Relaxed surfaces of CdP2 (P43212)

Miller indices refer to the conventional cell with roughly a = 5.3 Å, c = 19.7 Å. A slab's termination, or an adsorbate's site, needn't be the most stable one. Unless it was free, the lattice is the bulk crystal's, which may come from another functional.

A (215) slab (48 Cd and 96 P atoms), relaxed in PBEsol with the first 52 atoms held:
144
Lattice="11.7894 0 0 0 22.9454 0 0 0 27.3403" pbc="T T F"
Cd 9.658 14.092 11.481
P 7.017 1.026 11.728
P 1.331 12.416 11.656
Cd 1.341 16.427 11.682
P 5.747 6.961 12.059
P 10.384 5.667 12.247
P 3.763 17.109 12.196
P 0.281 14.238 12.35
P 11.746 18.511 12.255
P 8.872 0.032 12.416
P 4.772 12.953 12.486
Cd 1.604 20.466 12.546
Cd 4.947 22.669 12.525
P 10.458 1.505 12.593
P 6.792 2.965 12.683
P 5.499 20.218 12.758
P 9.475 7.488 13.006
P 2.918 11.878 13.039
Cd 1.017 5.798 13.091
Cd 9.205 3.661 13.221
Cd 3.112 9.366 13.168
P 3.685 19.097 13.167
P 11.006 9.062 13.286
Cd 6.842 11.635 13.259
Cd 4.942 15.303 13.504
P 8.405 13.628 13.679
Cd 8.415 17.639 13.705
P 2.302 2.238 13.751
P 1.031 8.172 14.082
P 10.837 18.321 14.219
P 5.668 6.879 14.27
P 7.03 19.723 14.278
P 4.156 1.243 14.438
P 7.355 15.449 14.373
Cd 0.232 0.935 14.548
P 0.056 14.165 14.509
P 5.743 2.716 14.616
Cd 8.677 21.677 14.569
P 2.077 4.176 14.706
P 0.784 21.43 14.78
P 4.759 8.7 15.029
Cd 8.09 7.01 15.114
P 9.991 13.089 15.061
Cd 4.489 4.873 15.244
Cd 10.186 10.577 15.191
P 10.758 20.309 15.19
P 6.29 10.274 15.309
Cd 2.126 12.847 15.281
Cd 0.227 16.515 15.527
P 3.689 14.839 15.702
Cd 3.699 18.85 15.728
P 9.375 3.449 15.774
P 10.823 10.3 7.393
P 1.472 14.617 7.909
Cd 9.456 8.425 8.056
P 2.356 10.598 8.091
P 9.256 16.095 8.107
P 9.529 11.89 8.211
Cd 10.832 14.047 8.173
P 8.143 22.226 8.376
P 4.213 0.468 8.533
P 3.23 17.582 8.545
P 6.716 20.72 8.54
P 4.709 21.301 8.509
P 6.972 5.25 8.838
P 7.77 3.36 8.859
P 0.558 9.759 8.919
Cd 11.07 17.625 8.867
Cd 6.572 1.145 9.12
P 1.469 16.408 9.104
Cd 2.668 19.893 9.233
Cd 2.543 12.853 9.371
P 8.561 6.633 9.452
P 6.084 11.263 9.471
P 11.776 22.851 9.486
Cd 0.696 7.392 9.641
Cd 4.102 9.716 9.632
Cd 10.1 3.269 9.672
P 3.278 4.525 9.9
P 10.487 5.786 10.026
P 8.575 15.94 10.137
Cd 6.132 15.204 10.203
P 4.654 17.288 10.205
P 4.986 12.988 10.306
Cd 9.677 21.606 10.328
P 9.443 11.774 10.388
Cd 6.333 19.171 10.534
P 1.686 21.85 10.465
P 3.372 0.304 10.564
P 11.648 1.69 10.704
P 10.228 19.112 10.751
P 2.442 6.201 11.004
P 7.565 10.741 10.973
Cd 2.297 2.576 11.157
Cd 5.432 4.501 11.172
Cd 11.481 10.505 11.24
P 8.46 17.903 11.166
P 3.916 7.826 11.281
Cd 7.767 8.283 11.281
P 8.101 9.367 16.12
P 1.076 8.102 16.29
P 6.11 19.555 16.252
P 2.276 20.927 16.315
P 2.62 16.647 16.4
P 11.241 2.489 16.46
P 7.03 15.41 16.531
Cd 7.306 2.069 16.572
Cd 4.048 22.793 16.592
P 1.017 3.983 16.665
P 9.058 5.356 16.774
Cd 11.411 6.16 16.774
P 7.836 22.563 16.811
P 0.158 9.939 16.964
Cd 5.282 11.862 17.158
P 5.199 14.402 17.206
Cd 7.738 17.846 17.194
Cd 3.522 8.308 17.255
P 1.736 11.435 17.315
Cd 9.196 14.305 17.271
P 6.058 21.427 17.392
P 4.756 4.73 17.846
P 10.809 16.24 17.764
Cd 10.46 20.174 17.764
Cd 2.862 3.034 18.11
Cd 10.866 0.733 18.214
P 1.193 20.941 18.204
P 8.025 9.306 18.343
P 6.568 3.681 18.434
P 3.401 10.6 18.368
P 2.543 16.367 18.599
P 9.011 22.123 18.595
Cd 0.476 13.184 18.734
P 9.743 17.894 18.668
P 8.213 5.035 18.82
P 7.306 11.326 18.753
Cd 2.081 18.75 18.81
P 3.251 0.744 18.888
P 4.389 6.558 18.869
Cd 6.798 7.16 18.858
Cd 10.43 9.771 18.929
P 0.557 15.631 19.213
P 1.337 22.894 19.202
P 8.864 12.647 19.293
P 10.594 11.885 20.199

A (111) slab (24 Cd and 48 P atoms), relaxed in PBEsol:
72
Lattice="7.4563 0 0 3.7281 20.035 0 0 0 25.2154" pbc="T T F"
P 3.987 14.096 7.72
P 5.383 10.697 7.761
P 3.664 6.749 7.88
P 1.851 7.895 7.936
Cd 6.521 14.076 7.954
P 7.555 6.866 8.062
P 7.228 11.748 8.294
P 7.159 2.316 8.361
P 3.838 11.911 8.723
Cd 5.517 8.336 8.794
Cd 9.239 10.339 8.758
Cd 4.932 3.177 9.005
Cd 8.108 4.55 9.12
P 3.787 15.812 9.075
P 3.282 5.059 9.218
Cd 9.393 17.582 9.321
P 7.397 16.017 9.358
Cd 5.595 19.519 9.823
P 5.538 17.005 9.872
P 3.908 0.952 10.228
P 7.433 1.109 10.174
P 9.443 19.777 10.539
Cd 6.752 12.41 10.728
P 4.194 12.341 10.838
Cd 2.93 14.489 11.097
P 7.873 14.683 11.09
P 3.871 5.795 11.237
P 5.629 7.075 11.15
P 1.815 9.579 11.317
P 7.413 5.783 11.353
P 3.624 10.567 12
Cd 1.944 7.182 12.144
P 3.388 1.826 12.221
P 7.503 10.57 12.242
Cd 0.835 2.234 12.323
Cd 5.539 17.215 12.466
Cd 5.536 9.021 12.752
Cd 4.564 3.968 12.891
P 7.118 4.377 12.992
P 7.507 15.667 12.976
Cd 9.399 19.055 13.07
P 3.627 15.668 13.216
P 3.683 0.42 13.86
P 9.275 16.658 13.899
P 0.141 0.407 13.977
P 7.871 11.553 14.127
Cd 2.928 11.748 14.118
P 5.627 19.163 14.064
P 4.197 13.894 14.378
Cd 6.754 13.828 14.49
P 1.989 6.46 14.674
P 3.707 5.093 15.04
P 7.637 5.251 14.985
P 5.536 9.231 15.347
Cd 5.597 6.718 15.391
Cd 1.935 8.653 15.897
P 7.395 10.219 15.86
P 7.009 1.145 15.996
Cd 4.379 1.652 16.093
P 3.784 10.425 16.14
Cd 1.202 3.026 16.21
Cd 5.514 17.901 16.422
P 3.84 14.324 16.493
Cd 9.242 15.897 16.457
P 3.431 3.887 16.853
P 7.23 14.49 16.925
P 7.553 19.37 17.15
Cd 6.523 12.161 17.264
P 9.306 18.342 17.279
P 3.662 19.491 17.335
P 3.99 12.14 17.496
P 5.383 15.54 17.457

A (216) slab (48 Cd and 96 P atoms), relaxed in PBEsol with the first 54 atoms held:
144
Lattice="11.7894 0 0 -4.7158 24.2414 0 0 0 26.6074" pbc="T T F"
P 5.668 1.526 11.149
P 9.991 7.781 11.42
Cd 0.227 11.233 11.598
Cd 3.699 13.577 11.603
Cd 2.126 7.557 11.659
P 4.759 3.404 11.753
Cd 10.186 5.288 11.759
P -0.56 20.165 11.787
P 1.027 21.648 11.841
P -2.639 23.11 11.809
P 6.29 4.996 11.902
P 3.689 9.578 11.912
Cd 7.305 19.867 11.923
Cd 8.09 1.727 11.979
P 2.314 15.702 12
P 6.121 14.3 12.058
Cd 3.962 17.674 12.127
Cd -0.227 23.85 12.288
P 7.857 17.445 12.358
P 2.639 11.451 12.451
P 7.13 10.182 12.694
P 8.105 4.175 12.768
P 6.042 16.362 12.86
P 4.659 22.475 12.934
P 0.953 2.902 13.063
P 5.276 9.157 13.334
Cd 7.3 12.609 13.512
Cd -1.017 14.953 13.517
Cd 9.2 8.933 13.574
P 9.15 0.245 13.724
P 0.044 4.78 13.668
Cd 5.47 6.664 13.673
P 6.514 21.542 13.702
P 1.574 6.372 13.816
P -1.027 10.954 13.827
Cd 2.589 21.243 13.837
P -3.689 23.024 13.756
Cd 3.375 3.103 13.894
P -2.401 17.078 13.915
P 1.405 15.676 13.973
Cd -0.754 19.05 14.041
Cd 11.563 0.984 14.202
P 3.142 18.821 14.273
P -2.077 12.827 14.366
P 2.414 11.558 14.609
P 3.389 5.551 14.683
P 1.327 17.738 14.775
P -0.056 23.851 14.849
P 8.026 4.278 14.978
P 0.56 10.533 15.249
Cd 2.584 13.985 15.427
Cd 6.057 16.329 15.432
Cd 4.484 10.309 15.488
P 1.798 22.918 15.617
P 6.901 18.295 7.477
P 2.484 1.19 7.725
P 6.414 20.409 7.817
P 1.455 7.071 7.888
P 3.839 11.465 8.014
P 4.157 2.475 8.082
P -0.167 12.912 8.065
P -1.515 19.185 8.116
P -2.98 17.76 8.24
Cd 1.411 10.878 8.318
Cd -3.045 21.231 8.339
P -1.793 23.456 8.284
P 5.613 14.476 8.38
P 4.722 7.461 8.538
Cd 0.149 5.141 8.58
P 0.144 8.704 8.57
Cd 1.639 14.51 8.691
Cd 5.149 16.908 8.738
P 5.979 1.608 8.934
P 2.315 19.754 8.869
Cd 0.624 23.404 8.911
P 3.844 13.365 9.036
P 2.975 6.603 9.448
P 10.505 0.116 9.461
Cd 4.923 9.821 9.602
P 9.492 1.878 9.79
Cd 3.22 4.109 9.809
P 8.526 8.223 9.865
Cd 0.253 18.598 9.872
P 4.038 18.849 9.922
P 5.715 20.258 9.905
P 2.099 21.661 9.883
Cd 1.173 0.391 10.017
P 10.966 3.485 10.12
Cd 6.527 6.713 10.081
P -0.86 12.935 10.099
P 7.02 14.309 10.064
Cd 8.48 12.222 10.224
Cd -3.074 16.195 10.224
P 0.794 16.149 10.446
Cd 4.469 22.425 10.355
P 7.382 9.999 10.527
P 0.07 8.793 10.753
P 1.127 2.836 10.853
P -0.971 14.98 10.964
P -2.417 21.105 10.982
P 7.167 6.18 15.523
Cd 6.636 2.361 15.638
P 8.064 0.205 15.675
P 4.295 1.572 15.711
P 8.753 7.698 15.724
Cd 0.682 7.975 15.726
Cd -2.11 22.52 15.736
P 6.1 12.32 15.788
P 4.632 18.45 15.845
Cd 10.476 4.534 15.871
P 8.463 17.078 15.895
Cd 6.396 20.337 15.968
P -1.597 20.108 16.213
P 5 14.177 16.319
P -2.392 12.994 16.521
P 0.034 1.059 16.824
P 10.402 6.91 16.809
P 3.283 5.713 16.915
P -3.389 19.04 16.867
Cd -1.685 15.5 17.009
Cd -0.085 12.142 17.097
Cd 7.392 9.422 17.159
Cd 5.2 23.617 17.183
P 7.625 11.949 17.298
P 1.834 0.047 17.45
Cd 1.032 17.821 17.351
Cd 5.67 6.348 17.515
Cd 1.439 21.335 17.532
P -0.284 2.994 17.608
Cd 2.139 3.593 17.587
P 3.927 9.003 17.582
P 2.306 7.495 17.684
P 1.426 14.026 17.723
P 3.547 18.632 17.728
P 3.47 1.423 17.779
P -0.427 19.832 18.03
P 5.616 21.425 18.183
Cd 3.172 11.159 18.47
P 4.941 14.141 18.536
P 0.286 15.693 18.52
Cd 4.501 16.537 18.511
P 3.698 20.654 18.572
P 5.678 8.467 18.792
P 2.934 13.468 19.231

A (114) slab (32 Cd and 64 P atoms), relaxed in PBEsol:
96
Lattice="7.4563 0 0 0 24.6959 0 0 0 26.0971" pbc="T T F"
P 5.429 6.96 7.499
P 0.25 9.665 7.536
P 3.209 22.006 7.794
Cd 5.731 4.673 8.339
P 0.248 13.809 8.291
Cd 0.771 22.029 8.312
P 3.931 1.448 8.381
P 1.984 18.76 8.44
P 7.431 19.618 8.435
P 0.045 1.232 8.51
Cd 2.496 9.981 8.539
P 3.609 13.726 8.481
P 7.137 7.841 8.576
P 3.598 20.125 8.587
Cd 1.597 6.254 8.702
P 3.729 7.618 8.747
Cd 6.748 11.471 9.019
P 5.711 2.33 9.138
Cd 4.478 23.742 9.097
P 4.142 11.742 9.266
Cd 5.692 14.869 9.323
P 7.037 23.98 9.342
P 1.841 14.36 9.619
Cd 2.027 1.995 9.96
Cd 1.999 16.832 10.128
P 1.772 4.5 10.518
P 7.161 19.708 10.641
P 4.052 7.345 10.888
Cd 4.687 19.996 10.983
Cd 6.59 7.625 11.097
P 5.71 16.495 11.229
Cd 5.528 3.566 11.386
P 3.778 11.578 11.421
P 3.573 5.262 11.491
P 0.039 17.74 11.533
P 0.168 23.81 11.483
P 7.353 11.508 11.564
P 3.741 23.75 11.582
P 0.014 5.243 11.659
P 3.909 17.628 11.653
P 1.942 0.298 11.911
Cd 1.832 13.187 11.904
Cd 2.924 9.259 12.107
Cd 0.849 21.396 12.125
P 0.363 9.472 12.296
P 3.391 21.729 12.29
P 5.562 12.249 12.534
Cd 5.718 24.51 13.024
Cd 5.718 14.718 13.073
P 5.562 2.282 13.563
P 0.363 5.059 13.801
P 3.391 17.499 13.807
Cd 2.924 5.272 13.99
Cd 0.849 17.831 13.973
Cd 1.832 1.345 14.193
P 1.942 14.233 14.186
P 0.014 9.289 14.438
P 3.909 21.599 14.444
P 7.353 3.024 14.533
P 3.741 15.477 14.515
P 3.573 9.269 14.606
P 0.168 15.418 14.615
P 0.039 21.487 14.564
P 3.778 2.953 14.676
Cd 5.528 10.966 14.712
P 5.71 22.733 14.868
Cd 6.59 6.906 15
Cd 4.687 19.232 15.114
P 4.052 7.187 15.209
P 7.161 19.52 15.456
P 1.772 10.032 15.579
Cd 1.999 22.396 15.969
Cd 2.027 12.537 16.137
P 1.841 0.171 16.478
P 4.142 2.79 16.832
P 7.037 15.248 16.755
Cd 5.692 24.358 16.774
P 5.711 12.202 16.959
Cd 4.478 15.486 17
Cd 6.748 3.061 17.078
P 3.729 6.914 17.35
Cd 1.597 8.278 17.395
P 7.137 6.69 17.521
P 3.598 19.102 17.51
P 3.609 0.806 17.616
Cd 2.496 4.551 17.558
P 0.045 13.3 17.588
P 3.931 13.084 17.716
P 7.431 19.609 17.662
P 1.984 20.467 17.657
P 0.248 0.723 17.806
Cd 5.731 9.859 17.758
Cd 0.771 17.198 17.785
P 3.209 17.222 18.303
P 0.25 4.866 18.561
P 5.429 7.571 18.598
